Relaxed surfaces of Zr5N4 (I4/m)

Miller indices refer to the conventional cell with roughly a = 7.3 Å, c = 4.5 Å. A slab's termination, or an adsorbate's site, needn't be the most stable one. Unless it was free, the lattice is the bulk crystal's, which may come from another functional.

A (001) slab (20 N and 25 Zr atoms), relaxed in r2SCAN:
45
Lattice="7.2409 0 0 0 7.2409 0 0 0 24.2403" pbc="T T F"
N 5.052 0.741 7.435
N 0.741 2.189 7.435
N 6.5 5.052 7.435
N 2.189 6.5 7.435
Zr 0 0 7.521
Zr 2.814 1.346 7.616
Zr 5.895 2.814 7.616
Zr 1.346 4.427 7.616
Zr 4.427 5.895 7.616
Zr 5.036 0.744 9.826
N 2.906 1.441 9.819
Zr 0.744 2.205 9.826
N 5.8 2.906 9.819
Zr 3.62 3.62 9.808
N 1.441 4.335 9.819
Zr 6.497 5.036 9.826
N 4.335 5.8 9.819
Zr 2.205 6.497 9.826
Zr 0 0 12.12
N 5.045 0.741 12.12
Zr 2.832 1.37 12.12
N 0.741 2.196 12.12
Zr 5.871 2.832 12.12
Zr 1.37 4.409 12.12
N 6.5 5.045 12.12
Zr 4.409 5.871 12.12
N 2.196 6.5 12.12
Zr 5.036 0.744 14.415
N 2.906 1.441 14.421
Zr 0.744 2.205 14.415
N 5.8 2.906 14.421
Zr 3.62 3.62 14.433
N 1.441 4.335 14.421
Zr 6.497 5.036 14.415
N 4.335 5.8 14.421
Zr 2.205 6.497 14.415
Zr 2.814 1.346 16.624
Zr 5.895 2.814 16.624
Zr 1.346 4.427 16.624
Zr 4.427 5.895 16.624
Zr 0 0 16.719
N 5.052 0.741 16.806
N 0.741 2.189 16.806
N 6.5 5.052 16.806
N 2.189 6.5 16.806

A (310) slab (20 N and 25 Zr atoms), relaxed in r2SCAN:
45
Lattice="4.6202 0 0 2.3101 11.4488 0 0 0 24.3189" pbc="T T F"
N 4.621 4.579 7.516
N 2.311 6.869 7.544
N 4.62 9.146 7.478
N 2.31 11.437 7.485
Zr 2.31 9.147 7.627
Zr 4.62 2.27 7.654
Zr 2.31 4.697 7.668
Zr 4.62 6.91 7.722
Zr 4.62 11.301 7.695
N 4.62 2.278 9.833
N 2.31 4.593 9.842
Zr 4.62 4.571 9.81
N 2.31 0.004 9.852
Zr 4.62 0.032 9.855
Zr 2.31 2.317 9.918
Zr 2.31 6.817 9.927
N 4.62 6.871 9.879
Zr 4.62 9.144 9.891
Zr 4.62 11.423 12.04
N 4.62 0.005 12.144
N 2.31 2.263 12.139
Zr 4.62 2.229 12.158
Zr 2.31 4.58 12.159
N 2.31 6.896 12.18
Zr 4.62 6.93 12.161
N 4.62 9.154 12.175
Zr 2.31 9.184 12.279
Zr 4.62 0.015 14.428
Zr 2.31 2.342 14.392
N 4.62 2.288 14.44
Zr 2.31 6.842 14.401
N 2.31 4.567 14.476
Zr 4.62 4.589 14.509
N 4.62 6.882 14.486
Zr 4.62 9.127 14.464
N 2.31 9.155 14.467
Zr 4.62 2.249 16.596
Zr 2.31 9.307 16.624
Zr 2.31 0.012 16.692
Zr 2.31 4.462 16.651
Zr 4.62 6.889 16.665
N 4.62 0.013 16.841
N 2.31 2.29 16.775
N 4.62 4.58 16.803
N 4.62 9.171 16.834
